Relaxed point defects in BaSrTi2O6 (R3m)

Each is one defect in a periodic cell, named by the atoms that it adds and removes. Nearby atoms may have rearranged, and its site needn't be the most stable one. Unless it was free, the lattice is the bulk crystal's, which may come from another functional.

O in place of one Ti atom (Ba6O37Sr6Ti11, charge -2), loosely relaxed in r2SCAN:
60
Lattice="5.6037 -6.4706 -4.5927 -2.8019 8.0883 -4.5927 5.6037 6.4706 4.5927" pbc="T T T"
Ba 2.801 1.597 -9.089
O 4.317 2.49 -7.039
Sr 2.783 4.676 -6.966
Ti -0.004 6.429 -5.74
Ti 5.593 6.431 -5.694
O 5.566 -1.571 -4.722
O 4.083 0.634 -4.706
Ba 0.12 3.192 -4.683
Ba 5.46 3.187 -4.66
O 2.797 3.712 -4.75
O 7.002 5.647 -4.707
O 6.956 0.827 -4.646
O 2.774 1.394 -4.614
O 1.295 5.829 -4.505
O 4.293 5.823 -4.539
Ti 8.398 4.799 -3.473
Ti 5.597 9.664 -3.466
Ti 5.617 -0.065 -3.361
Ti 2.775 4.884 -3.424
Ti -0.022 9.703 -3.434
O 8.454 6.275 -2.498
O 6.862 8.904 -2.483
O 2.86 -3.218 -2.365
O 6.984 -0.832 -2.375
O 0.147 1.588 -2.369
O 5.52 1.569 -2.387
O 4.179 4.039 -2.35
O 6.984 3.969 -2.422
O 1.413 8.91 -2.363
O 4.171 8.955 -2.387
O 4.229 -0.858 -2.345
Sr 8.383 1.634 -2.32
O 1.411 4.062 -2.339
Sr -0.175 6.533 -2.323
O 2.862 6.542 -2.287
Sr 5.729 6.519 -2.302
Sr 2.8 11.28 -2.281
Sr 2.802 1.648 -2.102
Ti -0.007 3.261 -1.179
Ti 5.591 3.277 -1.157
Ti 2.775 8.088 -1.172
O 8.402 0.077 -0.185
O 2.777 0.081 -0.136
O 9.838 2.441 -0.12
O 1.4 2.503 -0.054
O 4.238 2.487 -0.071
O 6.977 2.456 -0.133
Ba 8.402 4.787 -0.065
O 5.62 4.899 -0.115
O 7.116 7.087 -0.145
O 2.796 9.68 -0.131
O 4.211 12.078 -0.142
Ba 5.59 0.02 -0.011
Ba 2.799 4.888 -0.033
O 4.272 7.314 -0.028
Ti 5.573 6.442 1.242
O 6.991 5.62 2.233
O 4.221 5.691 2.236
O 4.215 10.388 2.175
O 2.812 3.283 2.252

O in place of one Ti atom (Ba6O37Sr6Ti11, charge -4), loosely relaxed in r2SCAN:
60
Lattice="5.6037 -6.4706 -4.5927 -2.8019 8.0883 -4.5927 5.6037 6.4706 4.5927" pbc="T T T"
O 4.2 1.727 -7.17
O 3.993 3.018 -6.586
Ti 2.79 1.643 -5.793
O 5.609 -1.555 -4.691
O 4.286 0.857 -4.657
Ba 5.685 3.269 -4.687
O 1.456 5.676 -4.65
O -1.357 5.689 -4.582
O 4.218 5.671 -4.633
O 7.043 5.726 -4.589
O 1.496 0.818 -4.535
O 2.741 3.202 -4.455
Ti 5.579 0.053 -3.489
Ti 2.814 4.849 -3.538
Ti 8.396 4.895 -3.447
Sr 5.543 -3.078 -2.479
O 2.915 -3.298 -2.352
O 4.229 -0.832 -2.449
O 0.056 1.635 -2.383
O 5.642 1.604 -2.364
Sr 8.405 1.646 -2.353
O 7.087 3.929 -2.411
O 4.264 4.055 -2.387
Sr 5.582 6.518 -2.381
O 4.234 8.901 -2.371
O 6.971 -0.825 -2.315
O 1.399 4.128 -2.346
Sr 0.177 6.407 -2.326
O 2.887 6.429 -2.314
O 7.014 8.807 -2.309
Sr 2.797 1.685 -2.198
O 8.235 6.346 -2.244
O 1.493 8.733 -2.243
Ti 2.724 -1.599 -1.196
Ti 8.384 -1.609 -1.223
Ti 0.041 3.256 -1.184
Ti 5.578 3.288 -1.216
Ti 2.792 8.093 -1.203
O 2.823 -0.049 -0.357
O 1.303 2.532 -0.158
O 5.652 4.924 -0.161
Ba 0.022 0.073 -0.116
O 9.807 2.448 -0.066
O 4.377 2.521 -0.136
Ba 8.409 4.859 -0.051
O 4.332 7.282 -0.08
O 2.852 9.722 -0.092
Ba 5.604 9.727 -0.055
Ba 5.48 0.071 -0.03
O 8.426 0.06 -0.032
O 7.058 2.455 -0.036
Ba 2.817 4.758 -0.001
O 1.517 7.253 0.038
Ti 8.369 1.641 1.067
Ti 5.604 6.508 1.073
Sr 5.453 3.144 2.18
O 6.92 5.474 2.197
O 4.188 5.799 2.214
O 4.199 10.527 2.209
O 2.994 3.428 2.352

O in place of one Ti atom (Ba6O37Sr6Ti11, charge -1, atomic moments summing to 0.9 μB), loosely relaxed in r2SCAN:
60
Lattice="5.6037 -6.4706 -4.5927 -2.8019 8.0883 -4.5927 5.6037 6.4706 4.5927" pbc="T T T"
Ba 2.81 1.6 -9.092
O 4.317 2.492 -7.022
Sr 2.773 4.674 -6.934
Ti -0.003 6.431 -5.766
Ti 5.595 6.414 -5.679
O 1.633 0.721 -4.798
O 4.018 0.693 -4.8
O 5.553 -1.545 -4.73
Ba 0.091 3.207 -4.666
O 2.79 3.619 -4.74
O 6.999 5.642 -4.709
O 6.949 0.825 -4.64
Ba 5.498 3.191 -4.637
O 1.336 5.785 -4.593
O 4.27 5.787 -4.56
O 2.828 1.353 -4.455
Ti 8.408 4.804 -3.47
Ti 5.598 9.654 -3.462
Ti 5.66 -0.072 -3.355
Ti 2.779 4.865 -3.415
Ti -0.019 9.699 -3.396
O 8.439 6.272 -2.492
O 6.851 8.916 -2.472
O 2.824 -3.213 -2.377
O 4.2 -0.809 -2.392
O 6.979 -0.822 -2.366
O 0.128 1.598 -2.383
O 5.497 1.582 -2.4
O 6.988 3.972 -2.421
O 4.169 4.054 -2.354
Sr -0.113 6.506 -2.366
O 1.414 8.923 -2.353
O 4.166 8.933 -2.388
Sr 8.389 1.647 -2.313
O 1.406 4.068 -2.347
O 2.804 6.525 -2.308
Sr 5.695 6.494 -2.322
Sr 2.809 11.266 -2.297
Sr 2.794 1.662 -1.996
Ti -0.014 3.255 -1.172
Ti 5.601 3.269 -1.158
Ti 2.793 8.088 -1.172
O 8.4 0.051 -0.162
O 2.788 0.056 -0.107
O 9.831 2.435 -0.117
O 4.244 2.509 -0.057
O 6.967 2.45 -0.142
Ba 8.4 4.761 -0.07
O 5.647 4.937 -0.13
O 4.288 7.304 -0.061
O 2.803 9.665 -0.123
O 4.216 12.096 -0.143
Ba 5.583 0.025 -0.013
O 1.384 2.503 -0.044
Ba 2.803 4.881 -0.04
Ti 5.54 6.427 1.256
O 4.21 5.698 2.234
O 6.996 5.659 2.201
O 4.215 10.401 2.182
O 2.799 3.291 2.256

O in place of one Ti atom (Ba6O37Sr6Ti11, charge -3, atomic moments summing to 0.9 μB), loosely relaxed in r2SCAN:
60
Lattice="5.6037 -6.4706 -4.5927 -2.8019 8.0883 -4.5927 5.6037 6.4706 4.5927" pbc="T T T"
O 4.348 1.9 -7.165
O 1.493 2.414 -6.895
O 4.195 3.177 -6.803
Ti 2.689 1.56 -5.696
O 5.624 -1.57 -4.681
O 4.28 0.834 -4.689
Ba 5.676 3.255 -4.675
O 1.467 5.638 -4.688
O 1.474 0.82 -4.58
O 2.846 3.201 -4.595
O -1.372 5.664 -4.634
O 4.229 5.692 -4.609
O 7.049 5.707 -4.59
Ti 5.572 0.048 -3.492
Ti 2.789 4.835 -3.516
Ti 8.398 4.862 -3.472
O 2.878 -3.279 -2.384
Sr 5.469 -3.067 -2.402
O 4.22 -0.791 -2.439
O 5.65 1.628 -2.387
O 7.083 4.017 -2.384
O -1.376 4.113 -2.386
O 1.426 4.094 -2.408
O 4.256 4.065 -2.38
Sr 5.561 6.465 -2.373
O 4.27 8.882 -2.355
O 6.968 -0.792 -2.299
Sr 8.376 1.638 -2.33
Sr 0.11 6.364 -2.326
O 2.844 6.427 -2.337
O 8.351 6.447 -2.281
O 1.538 8.809 -2.232
Sr 2.781 1.635 -2.143
Ti 2.712 -1.601 -1.192
Ti 8.335 -1.62 -1.183
Ti 0.001 3.22 -1.165
Ti 5.566 3.272 -1.205
Ti 2.771 8.061 -1.19
O 2.825 -0.103 -0.266
O 1.319 2.5 -0.238
O 4.362 2.508 -0.15
Ba 0.019 0.044 -0.059
O 7.059 2.422 -0.057
O 9.815 2.451 -0.08
Ba 8.4 4.84 -0.058
O 5.646 4.897 -0.111
O 4.321 7.246 -0.101
Ba 5.593 9.719 -0.056
Ba 5.484 0.056 -0.002
O 8.448 0.05 -0.019
Ba 2.787 4.741 0.01
O 1.509 7.247 0.019
O 2.86 9.7 -0.03
Ti 8.344 1.619 1.088
Ti 5.522 6.46 1.126
Sr 5.433 3.13 2.206
O 6.956 5.571 2.202
O 4.192 5.778 2.23
O 5.604 8.101 2.183
O 2.954 3.447 2.346

Ba in place of one O atom (Ba7O35Sr6Ti12, charge +4), loosely relaxed in r2SCAN:
60
Lattice="5.6037 -6.4706 -4.5927 -2.8019 8.0883 -4.5927 5.6037 6.4706 4.5927" pbc="T T T"
O 4.271 2.46 -6.952
Sr 2.68 4.76 -6.845
O 4.301 -2.494 -6.701
Ti 2.67 1.581 -5.703
Ti -0.024 6.44 -5.694
Ba 7.267 5.32 -5.195
O 4.177 0.704 -4.752
O 1.409 5.63 -4.688
O 4.243 5.68 -4.704
O 4.33 -4.103 -4.565
Ba 5.355 3.033 -4.591
O 2.765 3.163 -4.63
O 5.742 7.912 -4.587
O 0.035 8.032 -4.589
O 5.658 -1.679 -4.512
Ti 5.398 -0.022 -3.524
Ti 5.671 9.596 -3.472
Ti 2.72 4.891 -3.407
Ti 0.017 9.776 -3.363
Ti 8.706 4.736 -3.076
O 6.993 4.137 -2.497
O 8.26 -3.096 -2.374
O 4.126 -0.782 -2.358
O 6.885 -0.486 -2.354
O 5.431 1.66 -2.426
O 4.192 4.126 -2.374
O 8.366 6.435 -2.405
O 2.738 6.522 -2.394
O 4.257 8.889 -2.399
O 0.042 1.567 -2.325
Sr 2.744 1.608 -2.264
Sr 8.435 1.635 -2.345
O 1.408 4.082 -2.329
Sr 0.073 6.54 -2.299
O 7.022 8.838 -2.324
Sr 5.472 6.488 -2.169
O 1.484 9.219 -2.245
Ti 7.971 -1.367 -1.352
Ti 5.535 3.225 -1.309
Ti 2.777 8.132 -1.074
Ti 0.107 3.181 -1.004
O 7.137 2.324 -0.255
O 1.517 2.396 -0.083
O 4.26 2.47 -0.089
O 5.632 4.834 -0.085
Ba 2.821 4.893 -0.062
O 1.368 7.323 -0.137
O 4.185 7.275 -0.053
Ba 5.503 0.045 -0.001
Ba 0.138 0.111 0.046
O 7.015 7.227 -0.022
Ba 5.617 9.665 -0.011
Ba 8.369 4.808 0.053
O 2.878 9.69 0.097
O 4.2 12.069 0.07
Ti 5.559 6.429 1.218
Sr 6.011 3.067 1.649
O 8.439 3.169 2.222
O 6.893 5.517 2.324
O 4.115 5.669 2.272

Sr in place of one O atom (Ba6O35Sr7Ti12, charge +4), loosely relaxed in r2SCAN:
60
Lattice="5.6037 -6.4706 -4.5927 -2.8019 8.0883 -4.5927 5.6037 6.4706 4.5927" pbc="T T T"
O 3.072 -0.005 -6.903
O 4.242 2.505 -6.944
O 0.045 4.835 -6.889
Sr 2.688 4.762 -6.912
Ti 2.753 1.541 -5.81
O 5.568 -1.543 -4.761
O 2.776 3.289 -4.713
O 1.418 5.673 -4.66
O 4.315 -4.003 -4.553
O 4.157 0.875 -4.572
Ba 5.531 3.241 -4.606
Ba 2.798 8.05 -4.611
O 4.567 5.783 -4.548
Sr 6.836 6.52 -3.841
Ti 5.452 0.085 -3.502
Ti 8.715 4.612 -3.371
Ti 2.705 4.773 -3.428
Ti 0.051 9.658 -3.408
O 7.01 4.39 -2.567
O 6.883 -0.888 -2.465
O 6.997 8.644 -2.475
O 1.436 -0.819 -2.352
O 4.18 -0.795 -2.363
O 1.402 4.048 -2.389
O 4.244 8.867 -2.369
O 0.103 1.576 -2.342
Sr 2.813 1.624 -2.34
O 5.664 1.625 -2.345
Sr 8.389 1.581 -2.315
O 4.157 4.022 -2.322
Sr 0.054 6.534 -2.324
O 2.741 6.467 -2.312
O 1.422 8.915 -2.324
Sr 5.101 6.355 -1.785
Ti 8.17 -1.59 -1.497
Ti 2.849 -1.687 -1.212
Ti 5.52 3.189 -1.109
Ti 2.684 8.091 -1.109
Ti 0.029 3.277 -1.027
O 8.382 0.159 -0.23
Ba 0.33 0.263 -0.133
O 7.036 2.483 -0.078
Ba 2.749 4.84 -0.053
O 6.976 7.241 -0.098
O 1.35 7.322 -0.061
Ba 5.639 9.62 -0.08
O 2.755 9.781 -0.097
O 4.049 12.161 -0.082
O 2.869 0.029 -0.01
O 4.258 2.416 -0.046
O 1.487 2.523 -0.037
O 5.56 4.81 0.007
Ba 8.368 4.843 -0.037
O 4.083 7.301 0.119
Ti 8.346 1.535 1.057
Ti 5.63 6.464 1.268
Sr 5.697 3.2 2.184
O 2.919 3.249 2.295
O 4.24 10.256 2.264
O 4.284 5.556 2.474

Sr in place of one Ti atom (Ba6O36Sr7Ti11, charge -2), loosely relaxed in r2SCAN:
60
Lattice="5.6037 -6.4706 -4.5927 -2.8019 8.0883 -4.5927 5.6037 6.4706 4.5927" pbc="T T T"
O 4.281 2.458 -7.194
Sr 2.78 1.585 -5.728
O 2.816 3.633 -4.752
O 7.025 5.618 -4.762
O 4.583 0.648 -4.739
Ba 5.606 3.23 -4.654
O 5.687 -1.683 -4.641
Ba 2.823 -1.607 -4.604
Ba 0.018 3.246 -4.611
O 1.366 5.794 -4.584
Ba 8.372 8.071 -4.603
O 4.245 -3.978 -4.492
O -1.342 5.69 -4.477
O 4.28 5.784 -4.505
O 1.474 0.837 -4.032
Ti 8.439 4.809 -3.477
Ti 5.64 0.014 -3.421
Ti 2.805 4.872 -3.449
Sr 5.635 -3.147 -2.356
O 4.173 -0.862 -2.393
O 6.969 3.846 -2.441
O 1.374 4.03 -2.393
O 8.059 6.196 -2.401
Sr 5.531 6.441 -2.394
O 6.651 8.759 -2.43
O 4.064 8.967 -2.421
O 6.967 -0.921 -2.312
O 5.512 1.559 -2.306
Sr 8.411 1.615 -2.3
O 4.164 4.029 -2.344
O 9.761 4.001 -2.306
Sr 0.109 6.44 -2.328
O 2.754 6.502 -2.278
O 1.344 8.845 -2.33
Sr 2.782 11.305 -2.306
O 5.561 11.304 -2.284
Sr 2.86 1.671 -2.156
Ti 8.415 -1.593 -1.16
Ti 5.651 3.277 -1.175
Ti 2.844 8.085 -1.153
Ti 2.797 -1.597 -1.145
Ti 0.012 3.217 -1.126
O 2.832 0.073 -0.203
O 8.392 0.079 -0.191
O 1.464 2.441 -0.17
O 5.663 4.926 -0.152
O 7.014 2.489 -0.102
O 4.332 7.316 -0.142
O 2.832 9.724 -0.125
Ba 5.606 0.02 -0.03
O 4.28 2.491 -0.007
Ba 2.822 4.861 -0.024
O 1.586 7.312 0.12
Ti 2.843 1.635 1.137
Ti 8.371 1.657 1.135
Ti 5.605 6.474 1.185
O 2.746 3.211 2.241
O 4.131 5.621 2.205
O 6.85 5.463 2.362
O 5.382 8.044 2.374

Ti in place of one O atom (Ba6O35Sr6Ti13, charge +2), loosely relaxed in r2SCAN:
60
Lattice="5.6037 -6.4706 -4.5927 -2.8019 8.0883 -4.5927 5.6037 6.4706 4.5927" pbc="T T T"
Ba 2.79 1.618 -9.156
O 4.215 -2.383 -6.878
O 4.151 2.342 -6.942
O 1.39 2.527 -6.82
Ti 2.81 1.757 -5.705
O 4.188 0.696 -4.8
Ba 5.596 3.04 -4.793
O 4.197 5.47 -4.779
O 1.411 5.662 -4.65
O 5.621 -1.692 -4.562
O 1.423 0.841 -4.52
O 2.849 3.158 -4.545
Ba 0.047 3.329 -4.535
O 5.782 7.367 -4.308
Ti 5.593 0.027 -3.502
Ti 8.569 4.774 -3.524
Ti 2.908 4.953 -3.478
Ti 5.971 5.489 -3.527
O 7.743 6.267 -2.664
O 6.992 3.873 -2.499
Sr 5.618 -3.213 -2.368
O 4.185 -0.818 -2.353
O 5.484 1.59 -2.433
Sr 8.442 1.68 -2.365
O 4.386 4.229 -2.422
Sr 0.113 6.483 -2.361
O 2.863 6.506 -2.366
O 1.411 8.862 -2.386
O 1.411 -0.78 -2.298
O 7.006 -0.749 -2.324
O -0.007 1.625 -2.285
Sr 2.82 1.628 -2.328
O 1.434 4.051 -2.287
O 4.187 8.983 -2.33
Sr 5.479 7.043 -1.72
Ti 8.391 -1.657 -1.387
Ti 2.885 -1.534 -1.18
Ti 5.647 3.31 -1.244
Ti 2.747 8.151 -1.179
Ti 0.093 3.264 -1.125
O 7.077 2.325 -0.114
O 4.198 2.413 -0.107
Ba 2.856 4.892 -0.068
Ba 8.388 4.882 -0.091
O 1.379 7.253 -0.105
O 2.777 9.731 -0.128
O 2.835 -0.017 -0.048
Ba 5.685 0.01 -0.049
O 9.784 2.35 -0.021
O 1.42 2.401 -0.047
O 5.652 4.824 -0.04
O 4.158 12.158 -0.042
O 4.129 7.344 0.131
Ti 2.863 1.633 1.02
Ti 8.415 1.787 1.192
Ti 5.663 6.515 1.268
O 2.862 3.174 2.2
Sr 5.64 3.221 2.174
O 8.37 3.28 2.225
O 4.268 5.595 2.326

Ti in place of one O atom (Ba6O35Sr6Ti13, charge +4), loosely relaxed in r2SCAN:
60
Lattice="5.6037 -6.4706 -4.5927 -2.8019 8.0883 -4.5927 5.6037 6.4706 4.5927" pbc="T T T"
O 4.294 2.387 -6.883
O 1.442 2.451 -6.871
O 0.01 4.827 -6.858
Sr 2.807 4.864 -6.874
O 2.88 0.033 -6.831
Ti 2.758 1.598 -5.658
Ti -0.061 6.389 -5.737
Ba 5.842 3.382 -4.783
O 5.591 -1.545 -4.701
O 3.076 3.285 -4.679
O 4.236 5.716 -4.718
O 1.38 0.848 -4.558
O 1.372 5.623 -4.584
O -1.379 5.669 -4.574
O 7.028 5.731 -4.643
O -0.009 8.06 -4.57
Ba 2.801 -1.548 -4.534
Ba 0.045 3.217 -4.522
Ba 8.32 8.042 -4.518
O 4.115 0.996 -4.376
Ti 2.824 5.072 -3.592
Ti 5.601 -0.036 -3.443
Ti 8.497 4.857 -3.393
Ti -0.128 9.66 -3.371
Ti 5.56 9.676 -3.334
Ti 3.912 2.601 -2.946
O 5.711 1.787 -2.547
O 2.227 3.68 -2.451
O 7 -0.709 -2.372
Sr 8.373 1.588 -2.363
O 2.914 6.457 -2.36
O 1.499 9.002 -2.438
O 4.228 -0.81 -2.309
O -1.307 4.113 -2.322
O 7.076 4.123 -2.327
Sr -0.04 6.545 -2.3
Sr 5.65 6.542 -2.326
O 4.277 8.868 -2.303
Sr 2.815 11.354 -2.209
Sr 2.147 1.161 -1.937
Ti 2.773 8.104 -1.162
Ti 8.432 -1.54 -1.146
Ti 5.826 3.321 -1.113
Ti -0.195 3.158 -1.013
O 4.086 2.576 -0.91
O 1.387 7.316 -0.195
Ba 5.56 0.101 -0.088
Ba 2.739 4.813 -0.079
O 5.532 4.891 -0.123
O 8.416 0.037 -0.045
O 1.279 2.412 0.04
O 6.947 2.432 0.046
O 9.727 2.499 0.021
O 4.173 7.277 -0.024
O 2.88 9.719 -0.025
Ti 5.426 6.438 1.078
O 2.874 3.248 2.151
O 4.166 5.682 2.223
O 6.9 5.488 2.296
O 5.444 8.104 2.328

Ti in place of one O atom (Ba6O35Sr6Ti13, charge +6), loosely relaxed in r2SCAN:
60
Lattice="5.6037 -6.4706 -4.5927 -2.8019 8.0883 -4.5927 5.6037 6.4706 4.5927" pbc="T T T"
O 4.313 2.302 -6.892
O 1.466 2.433 -6.884
O 0.017 4.811 -6.861
Ti 2.787 1.541 -5.823
Ba 5.932 3.342 -4.843
O 3.159 3.435 -4.821
O 5.643 -1.505 -4.71
O 4.232 5.862 -4.653
Ba 2.849 -1.577 -4.576
O 7.07 5.668 -4.561
Ba 8.383 8.037 -4.585
O 4.246 -3.979 -4.53
O 1.427 0.866 -4.548
Ba 0.125 3.204 -4.547
O 1.403 5.645 -4.521
O -1.296 5.678 -4.538
O 0.055 8.086 -4.522
O 4.062 1.067 -4.334
Ti 8.665 4.915 -3.572
Ti 2.881 5.175 -3.584
Ti 5.713 0.001 -3.515
Ti -0.047 9.622 -3.437
Ti 5.629 9.632 -3.442
Ti 3.797 2.73 -3.256
O 2.238 3.544 -2.514
O 4.711 4.205 -2.547
O 7.017 -0.669 -2.367
Sr 8.503 1.519 -2.351
O 5.417 1.808 -2.375
Sr 5.633 6.561 -2.352
O 1.535 8.953 -2.352
Sr 5.697 -3.219 -2.345
O 8.389 -3.163 -2.303
O 4.216 -0.875 -2.293
O -1.384 4.038 -2.279
O 2.81 6.478 -2.278
Sr 0.071 6.559 -2.333
O 4.269 8.892 -2.321
O 8.402 6.415 -2.233
Sr 2.345 1.103 -1.932
Ti 2.889 -1.728 -1.288
Ti 8.484 -1.62 -1.22
Ti 2.873 8.133 -1.183
Ti -0.124 3.133 -1.053
Ti 5.554 3.187 -0.956
O 7.074 2.492 -0.152
Ba 5.623 0.084 -0.09
Ba 2.779 4.842 -0.066
O 5.678 4.911 -0.137
O 8.478 0.089 -0.021
O 1.385 2.416 0.033
O 4.214 2.507 0.005
O 4.227 7.277 -0.024
O 1.387 7.358 -0.045
O 2.897 9.723 0.062
Ti 5.555 6.443 1.041
O 4.218 5.655 2.23
Sr 5.666 3.26 2.266
O 6.965 5.495 2.316
O 5.563 8.092 2.345

Ti in place of one O atom (Ba6O35Sr6Ti13, charge +3, atomic moments summing to 0.9 μB), loosely relaxed in r2SCAN:
60
Lattice="5.6037 -6.4706 -4.5927 -2.8019 8.0883 -4.5927 5.6037 6.4706 4.5927" pbc="T T T"
Ba 2.789 1.624 -9.16
O 4.212 -2.393 -6.878
O 4.155 2.332 -6.944
O 1.386 2.525 -6.828
Ti 2.806 1.757 -5.709
O 4.192 0.691 -4.791
Ba 5.581 3.025 -4.795
O 4.216 5.46 -4.755
O 1.435 5.66 -4.65
O 5.627 -1.694 -4.571
O 2.848 3.156 -4.554
O 1.421 0.836 -4.524
Ba 0.056 3.333 -4.534
O 5.781 7.361 -4.325
Ti 5.578 0.037 -3.504
Ti 8.59 4.772 -3.516
Ti 2.886 4.943 -3.469
Ti 5.979 5.467 -3.53
O 7.736 6.256 -2.681
O 6.973 3.876 -2.495
Sr 5.616 -3.218 -2.363
O 4.191 -0.827 -2.353
O 5.486 1.582 -2.434
Sr 8.436 1.679 -2.364
O 4.398 4.242 -2.428
Sr 0.111 6.489 -2.357
O 2.869 6.501 -2.37
O 1.406 8.86 -2.386
O 1.415 -0.785 -2.296
O 7.011 -0.744 -2.331
Sr 2.819 1.625 -2.326
O 1.455 4.045 -2.293
O 4.181 8.988 -2.331
Sr 5.47 7.059 -1.718
Ti 8.381 -1.64 -1.406
Ti 2.885 -1.529 -1.18
Ti 5.653 3.3 -1.215
Ti 2.747 8.157 -1.176
Ti 0.091 3.27 -1.119
Ba 5.686 0.015 -0.051
O 7.062 2.346 -0.122
O 4.194 2.415 -0.115
Ba 2.857 4.892 -0.079
Ba 8.392 4.885 -0.085
O 1.378 7.252 -0.103
O 2.768 9.741 -0.124
O 2.841 -0.016 -0.049
O 1.417 2.394 -0.04
O 9.782 2.357 -0.023
O 5.647 4.817 -0.047
O 4.176 12.161 -0.021
O 4.12 7.352 0.127
Ti 2.86 1.636 1.019
Ti 8.426 1.791 1.196
Ti 5.668 6.525 1.273
O 2.857 3.176 2.202
Sr 5.645 3.228 2.177
O 8.367 3.28 2.228
O 4.259 5.596 2.327
O 5.597 8.091 2.305

Ti in place of one O atom (Ba6O35Sr6Ti13, charge +5, atomic moments summing to 0.9 μB), loosely relaxed in r2SCAN:
60
Lattice="5.6037 -6.4706 -4.5927 -2.8019 8.0883 -4.5927 5.6037 6.4706 4.5927" pbc="T T T"
O 4.313 2.297 -6.906
O 1.45 2.411 -6.91
Ti 2.804 1.563 -5.8
O 3.048 3.401 -4.873
Ba 5.921 3.338 -4.839
O 5.649 -1.498 -4.711
O 4.254 5.834 -4.665
Ba 2.862 -1.577 -4.562
Ba 0.13 3.206 -4.55
O -1.298 5.676 -4.554
O 7.075 5.661 -4.56
Ba 8.387 8.032 -4.578
O 4.256 -3.982 -4.539
O 1.432 0.862 -4.541
O 1.396 5.652 -4.547
O 0.051 8.078 -4.54
O 4.086 1.061 -4.37
Ti 8.665 4.925 -3.573
Ti 2.911 5.111 -3.574
Ti 5.701 0.019 -3.515
Ti -0.029 9.626 -3.422
Ti 5.637 9.638 -3.436
Ti 3.738 2.784 -3.231
O 2.134 3.578 -2.471
O 4.718 4.245 -2.494
O 7.021 -0.668 -2.367
O 5.44 1.823 -2.384
O 1.521 8.97 -2.354
Sr 5.691 -3.22 -2.342
O 8.383 -3.173 -2.315
O 4.223 -0.863 -2.297
Sr 8.508 1.526 -2.349
O -1.365 4.04 -2.28
Sr 0.081 6.548 -2.337
O 2.796 6.506 -2.286
Sr 5.648 6.571 -2.346
O 4.258 8.909 -2.324
O 5.624 11.28 -2.288
O 8.394 6.402 -2.238
Sr 2.376 1.108 -1.936
Ti 2.922 -1.731 -1.255
Ti 8.474 -1.61 -1.225
Ti 2.875 8.108 -1.19
Ti -0.099 3.131 -1.059
Ti 5.551 3.182 -0.964
O 7.083 2.491 -0.165
Ba 5.629 0.059 -0.073
Ba 2.793 4.841 -0.065
O 5.691 4.9 -0.115
O 8.471 0.08 -0.04
O 1.385 2.408 0.037
O 4.209 2.498 0
O 4.232 7.276 -0.027
O 1.392 7.358 -0.042
O 2.882 9.727 0.084
Ti 5.572 6.435 1.054
O 4.218 5.653 2.23
Sr 5.672 3.266 2.286
O 6.964 5.51 2.31
O 5.562 8.08 2.346

Ti in place of one Ba atom (Ba5O36Sr6Ti13, charge +2), loosely relaxed in r2SCAN:
60
Lattice="5.6037 -6.4706 -4.5927 -2.8019 8.0883 -4.5927 5.6037 6.4706 4.5927" pbc="T T T"
Ti 2.893 2.443 -8.593
O 1.583 2.35 -7.171
O 4.045 2.468 -7.09
O 2.88 0.003 -7.043
Ti 2.794 1.588 -5.65
O 4.223 0.806 -4.721
O 2.767 3.197 -4.682
O 7.004 5.626 -4.672
O 5.573 -1.722 -4.601
Ba 5.6 3.243 -4.64
O 4.177 5.632 -4.639
O 1.368 5.681 -4.617
O -0.197 8.034 -4.616
Ti 2.835 4.93 -3.476
Ti 8.389 4.985 -3.536
Ti 5.616 0.029 -3.395
O 2.898 -3.297 -2.402
O 5.624 1.604 -2.379
O 4.192 4.017 -2.353
O 2.806 6.432 -2.359
O 1.345 8.838 -2.366
O 4.181 -0.752 -2.319
O 6.986 -0.813 -2.341
Sr 2.785 1.617 -2.278
Sr 8.426 1.629 -2.316
O 1.404 3.982 -2.293
O 6.982 4.078 -2.346
Sr 0.008 6.518 -2.342
Sr 5.611 6.508 -2.336
O 4.272 8.865 -2.348
Sr 5.584 -3.042 -2.193
Ti -0.012 3.334 -1.251
Ti 5.626 3.341 -1.243
Ti 2.728 -1.546 -1.115
Ti 8.476 -1.532 -1.137
Ti 2.811 8.066 -1.066
O 8.388 -0.072 -0.05
O 4.135 2.357 -0.096
O 7.091 2.394 -0.096
O 1.395 7.24 -0.071
O 6.991 7.236 -0.149
O 2.781 9.648 -0.071
O 4.191 12.029 -0.119
Ba 5.605 0.015 -0.02
O 9.999 2.112 -0.039
O 1.256 2.218 0.014
O 5.582 4.761 -0.036
Ba 2.793 4.853 -0.028
Ba 8.412 4.86 -0.029
O 4.188 7.248 -0.048
Ba 5.604 9.7 -0.043
Ti 8.314 1.649 1.134
Ti 2.937 1.676 1.154
Ti 5.595 6.472 1.24
O 2.794 3.2 2.215
O 6.996 5.598 2.202
O 5.66 8.026 2.218
Sr 5.616 3.306 2.309
O 4.196 5.646 2.25
O 4.186 10.432 2.279
